Relaxed structures: Pm-3m ZrRu(100) on Pnma NiSi(011)

6 cells of ZrRu(100) on 2 of NiSi(011), with [010] along [01-1]; the film is strained by +4.7% and −0.3% in the plane and −0.9% along its normal. The learned potential PET-MAD placed the film on the substrate, for up to three pairs of terminations. DFT then relaxed up to 6 Å on each side of the interface, with the rest of the substrate held and the rest of the film rigid, and the same atoms of each slab alone.

The interface (40 Ni, 24 Ru, 40 Si and 24 Zr atoms), relaxed in r2SCAN+rVV10:
128
Lattice="0 6.486 0 -10.218 0 0 0 0 40.32" pbc="T T F"
Si -9.343 1.439 7.373
Si -4.234 1.439 7.373
Si -8.537 4.678 7.365
Si -3.428 4.678 7.365
Ni -7.664 0.145 8.097
Ni -2.555 0.145 8.097
Ni -5.11 3.39 8.096
Ni -0.001 3.39 8.096
Ni -7.732 2.756 8.342
Ni -2.623 2.756 8.342
Ni -10.148 5.998 8.336
Ni -5.039 5.998 8.336
Si -6.041 1.446 9.018
Si -0.932 1.446 9.018
Si -6.731 4.692 9.015
Si -1.622 4.692 9.015
Si -9.281 2.918 10.081
Si -4.172 2.918 10.081
Si -8.6 6.159 10.08
Si -3.491 6.159 10.08
Ni -7.611 1.607 10.814
Ni -2.502 1.607 10.814
Ni -5.161 4.851 10.814
Ni -0.052 4.851 10.814
Ni -10.191 1.036 11.141
Ni -5.082 1.036 11.141
Ni -7.689 4.28 11.144
Ni -2.58 4.28 11.144
Si -6.03 2.966 11.925
Si -0.921 2.966 11.925
Si -6.741 6.21 11.923
Si -1.632 6.21 11.923
Si -8.578 1.331 12.867
Si -3.469 1.331 12.867
Si -9.304 4.574 12.867
Si -4.195 4.574 12.867
Ni -5.15 0.033 13.643
Ni -0.041 0.033 13.643
Ni -7.622 3.276 13.643
Ni -2.513 3.276 13.643
Ni -10.177 2.69 13.993
Ni -5.068 2.69 13.993
Ni -7.705 5.933 13.993
Ni -2.595 5.933 13.993
Si -6.749 1.392 14.769
Si -1.64 1.392 14.769
Si -6.023 4.635 14.769
Si -0.914 4.635 14.769
Si -8.604 3.021 15.725
Si -3.456 3.01 15.738
Si -9.316 6.253 15.738
Si -4.169 6.263 15.725
Ni -5.123 1.72 16.512
Ni -0.05 1.691 16.515
Ni -2.505 4.934 16.515
Ni -7.65 4.963 16.513
Ni -7.73 1.143 16.839
Ni -5.043 4.386 16.839
Ni -2.589 1.111 16.856
Ni -10.184 4.353 16.856
Si -6.732 3.083 17.526
Si -6.041 6.326 17.526
Si -1.622 3.039 17.643
Si -0.932 6.282 17.643
Si -9.31 1.303 18.638
Si -3.464 4.546 18.637
Si -4.226 1.285 18.679
Si -8.548 4.528 18.68
Ni -5.183 3.227 19.245
Ni -7.591 6.47 19.244
Ni -2.501 0.014 19.385
Ni -7.655 2.583 19.447
Ni -0.054 3.257 19.387
Ni -5.119 5.826 19.447
Ni -2.619 2.619 19.613
Ni -10.155 5.862 19.616
Si -0.844 1.337 20.379
Si -1.712 4.58 20.378
Si -6.131 1.286 20.56
Si -6.644 4.53 20.561
Ru -4.853 2.989 21.845
Ru -7.931 6.231 21.842
Ru -7.956 2.91 21.946
Ru -4.828 6.152 21.948
Ru -1.266 2.958 22.017
Ru -1.305 6.203 22.017
Zr -9.726 1.327 23.332
Zr -3.057 1.343 23.259
Zr -9.729 4.587 23.256
Zr -3.06 4.57 23.333
Zr -6.383 1.336 23.401
Zr -6.404 4.579 23.401
Ru -8.111 2.955 25.042
Ru -4.683 2.954 25.03
Ru -1.28 2.954 24.996
Ru -8.104 6.197 25.029
Ru -4.676 6.198 25.043
Ru -1.288 6.197 24.996
Zr -2.975 1.329 26.54
Zr -9.811 4.572 26.539
Zr -9.811 1.33 26.561
Zr -6.394 1.331 26.596
Zr -6.393 4.574 26.596
Zr -2.975 4.573 26.561
Ru -8.095 2.951 28.198
Ru -4.689 2.951 28.198
Ru -1.283 2.951 28.198
Ru -8.095 6.194 28.198
Ru -4.689 6.194 28.198
Ru -1.283 6.194 28.198
Zr -9.794 1.333 29.776
Zr -6.388 1.333 29.776
Zr -2.982 1.333 29.776
Zr -9.794 4.575 29.776
Zr -6.388 4.575 29.776
Zr -2.982 4.575 29.776
Ru -8.096 2.95 31.48
Ru -4.69 2.95 31.48
Ru -1.284 2.95 31.48
Ru -8.096 6.194 31.48
Ru -4.69 6.194 31.48
Ru -1.284 6.194 31.48
Zr -9.795 1.337 32.936
Zr -6.389 1.337 32.936
Zr -2.983 1.337 32.936
Zr -9.795 4.58 32.936
Zr -6.389 4.58 32.936
Zr -2.983 4.58 32.936

The strained slab of Pm-3m ZrRu(100) alone (24 Ru and 24 Zr atoms), relaxed in r2SCAN+rVV10:
48
Lattice="0 6.486 0 -10.218 0 0 0 0 24" pbc="T T F"
Ru -8.103 2.96 6.591
Ru -4.697 2.96 6.591
Ru -1.291 2.96 6.591
Ru -8.103 6.203 6.591
Ru -4.697 6.203 6.591
Ru -1.291 6.203 6.591
Zr -9.806 1.339 7.823
Zr -6.4 1.339 7.823
Zr -2.994 1.339 7.823
Zr -9.806 4.582 7.823
Zr -6.4 4.582 7.823
Zr -2.994 4.582 7.823
Ru -8.103 2.961 9.573
Ru -4.697 2.961 9.573
Ru -1.291 2.961 9.573
Ru -8.103 6.204 9.573
Ru -4.697 6.204 9.573
Ru -1.291 6.204 9.573
Zr -9.806 1.339 11.062
Zr -6.401 1.339 11.062
Zr -2.994 1.339 11.061
Zr -9.806 4.582 11.062
Zr -6.401 4.582 11.062
Zr -2.994 4.582 11.061
Ru -8.103 2.96 12.715
Ru -4.697 2.96 12.715
Ru -1.291 2.96 12.715
Ru -8.103 6.203 12.715
Ru -4.697 6.203 12.715
Ru -1.291 6.203 12.715
Zr -9.802 1.341 14.293
Zr -6.396 1.341 14.293
Zr -2.99 1.341 14.293
Zr -9.802 4.584 14.293
Zr -6.396 4.584 14.293
Zr -2.99 4.584 14.293
Ru -8.104 2.959 15.997
Ru -4.698 2.959 15.997
Ru -1.292 2.959 15.997
Ru -8.104 6.202 15.997
Ru -4.698 6.202 15.997
Ru -1.292 6.202 15.997
Zr -9.803 1.346 17.453
Zr -6.397 1.346 17.453
Zr -2.991 1.346 17.453
Zr -9.803 4.589 17.453
Zr -6.397 4.589 17.453
Zr -2.991 4.589 17.453

The interface (40 Ni, 24 Ru, 40 Si and 24 Zr atoms), relaxed in r2SCAN+rVV10:
128
Lattice="0 6.486 0 -10.218 0 0 0 0 40.32" pbc="T T F"
Si -9.343 1.439 7.333
Si -4.234 1.439 7.333
Si -8.537 4.678 7.325
Si -3.428 4.678 7.325
Ni -7.664 0.145 8.057
Ni -2.555 0.145 8.057
Ni -5.11 3.39 8.056
Ni -0.001 3.39 8.056
Ni -7.732 2.756 8.303
Ni -2.623 2.756 8.303
Ni -10.148 5.998 8.296
Ni -5.039 5.998 8.296
Si -6.041 1.446 8.978
Si -0.932 1.446 8.978
Si -6.731 4.692 8.976
Si -1.622 4.692 8.976
Si -9.281 2.918 10.041
Si -4.172 2.918 10.041
Si -8.6 6.159 10.04
Si -3.491 6.159 10.04
Ni -7.611 1.607 10.774
Ni -2.502 1.607 10.774
Ni -5.161 4.851 10.774
Ni -0.052 4.851 10.774
Ni -10.191 1.036 11.101
Ni -5.082 1.036 11.101
Ni -7.689 4.28 11.104
Ni -2.58 4.28 11.104
Si -6.03 2.966 11.885
Si -0.921 2.966 11.885
Si -6.741 6.21 11.884
Si -1.632 6.21 11.884
Si -8.578 1.331 12.827
Si -3.469 1.331 12.827
Si -9.304 4.574 12.827
Si -4.195 4.574 12.827
Ni -5.15 0.033 13.603
Ni -0.041 0.033 13.603
Ni -7.622 3.276 13.603
Ni -2.513 3.276 13.603
Ni -10.177 2.69 13.953
Ni -5.068 2.69 13.953
Ni -7.705 5.933 13.953
Ni -2.595 5.933 13.953
Si -6.749 1.392 14.729
Si -1.64 1.392 14.729
Si -6.023 4.635 14.729
Si -0.914 4.635 14.729
Si -8.595 3.011 15.689
Si -3.473 3.03 15.69
Si -9.3 6.273 15.69
Si -4.177 6.254 15.689
Ni -5.131 1.711 16.449
Ni -7.641 4.954 16.45
Ni -0.036 1.703 16.497
Ni -2.518 4.946 16.497
Ni -2.588 1.119 16.792
Ni -7.733 1.152 16.848
Ni -10.184 4.362 16.792
Ni -5.04 4.395 16.848
Si -6.712 3.078 17.532
Si -6.06 6.321 17.532
Si -1.635 3.055 17.554
Si -0.919 6.298 17.554
Si -4.128 1.32 18.544
Si -8.644 4.563 18.544
Si -9.396 1.307 18.693
Si -3.376 4.55 18.694
Ni -7.639 0.023 19.311
Ni -2.463 0.012 19.332
Ni -5.133 3.266 19.311
Ni -0.091 3.255 19.332
Ni -7.707 2.593 19.488
Ni -5.066 5.836 19.488
Ni -2.558 2.614 19.58
Ni -10.214 5.857 19.58
Si -5.905 1.329 20.182
Si -6.868 4.572 20.182
Si -1.078 1.345 20.687
Si -1.476 4.588 20.687
Zr -9.493 3.019 21.929
Zr -3.279 6.262 21.929
Zr -3.149 2.996 22.116
Zr -9.622 6.239 22.116
Zr -6.35 2.971 22.192
Zr -6.422 6.214 22.192
Ru -1.295 1.377 23.522
Ru -1.258 4.62 23.522
Ru -8.101 1.385 23.744
Ru -4.67 4.628 23.744
Ru -4.661 1.369 23.766
Ru -8.111 4.612 23.766
Zr -9.815 2.999 25.247
Zr -2.957 6.242 25.246
Zr -2.958 2.997 25.301
Zr -9.814 6.24 25.301
Zr -6.39 2.996 25.367
Zr -6.381 6.239 25.367
Ru -1.276 1.376 26.836
Ru -1.278 4.619 26.836
Ru -8.107 1.377 26.891
Ru -4.665 1.372 26.894
Ru -8.107 4.615 26.893
Ru -4.665 4.62 26.891
Zr -9.791 2.996 28.528
Zr -6.385 2.996 28.528
Zr -2.979 2.996 28.528
Zr -9.791 6.239 28.528
Zr -6.385 6.239 28.528
Zr -2.979 6.239 28.528
Ru -8.09 1.371 30.053
Ru -4.684 1.371 30.053
Ru -1.278 1.371 30.053
Ru -8.09 4.614 30.053
Ru -4.684 4.614 30.053
Ru -1.278 4.614 30.053
Zr -9.792 2.992 31.811
Zr -6.386 2.992 31.811
Zr -2.98 2.992 31.811
Zr -9.792 6.235 31.811
Zr -6.386 6.235 31.811
Zr -2.98 6.235 31.811
Ru -8.09 1.371 33.041
Ru -4.684 1.371 33.041
Ru -1.278 1.371 33.041
Ru -8.09 4.614 33.041
Ru -4.684 4.614 33.041
Ru -1.278 4.614 33.041

The strained slab of Pm-3m ZrRu(100) alone (24 Ru and 24 Zr atoms), relaxed in r2SCAN+rVV10:
48
Lattice="0 6.486 0 -10.218 0 0 0 0 24" pbc="T T F"
Zr -9.785 3.015 6.574
Zr -6.38 3.017 6.574
Zr -2.972 3.015 6.574
Zr -9.783 6.259 6.567
Zr -6.376 6.26 6.567
Zr -2.972 6.259 6.568
Ru -8.079 1.395 8.03
Ru -4.671 1.395 8.031
Ru -1.266 1.394 8.029
Ru -8.092 4.637 8.031
Ru -4.684 4.638 8.029
Ru -1.277 4.636 8.029
Zr -9.788 3.013 9.736
Zr -6.382 3.015 9.736
Zr -2.977 3.014 9.736
Zr -9.788 6.256 9.734
Zr -6.382 6.258 9.734
Zr -2.976 6.257 9.734
Ru -8.087 1.39 11.277
Ru -4.681 1.39 11.277
Ru -1.276 1.39 11.277
Ru -8.086 4.634 11.277
Ru -4.681 4.634 11.276
Ru -1.275 4.634 11.277
Zr -9.791 3.012 12.942
Zr -6.385 3.012 12.942
Zr -2.979 3.012 12.942
Zr -9.791 6.255 12.942
Zr -6.385 6.255 12.942
Zr -2.979 6.255 12.942
Ru -8.09 1.387 14.466
Ru -4.684 1.387 14.466
Ru -1.278 1.387 14.466
Ru -8.09 4.63 14.466
Ru -4.684 4.63 14.466
Ru -1.278 4.63 14.466
Zr -9.791 3.008 16.224
Zr -6.385 3.008 16.224
Zr -2.979 3.008 16.224
Zr -9.791 6.251 16.224
Zr -6.385 6.251 16.224
Zr -2.979 6.251 16.224
Ru -8.089 1.386 17.455
Ru -4.683 1.386 17.455
Ru -1.277 1.386 17.455
Ru -8.089 4.629 17.455
Ru -4.683 4.629 17.455
Ru -1.277 4.629 17.455
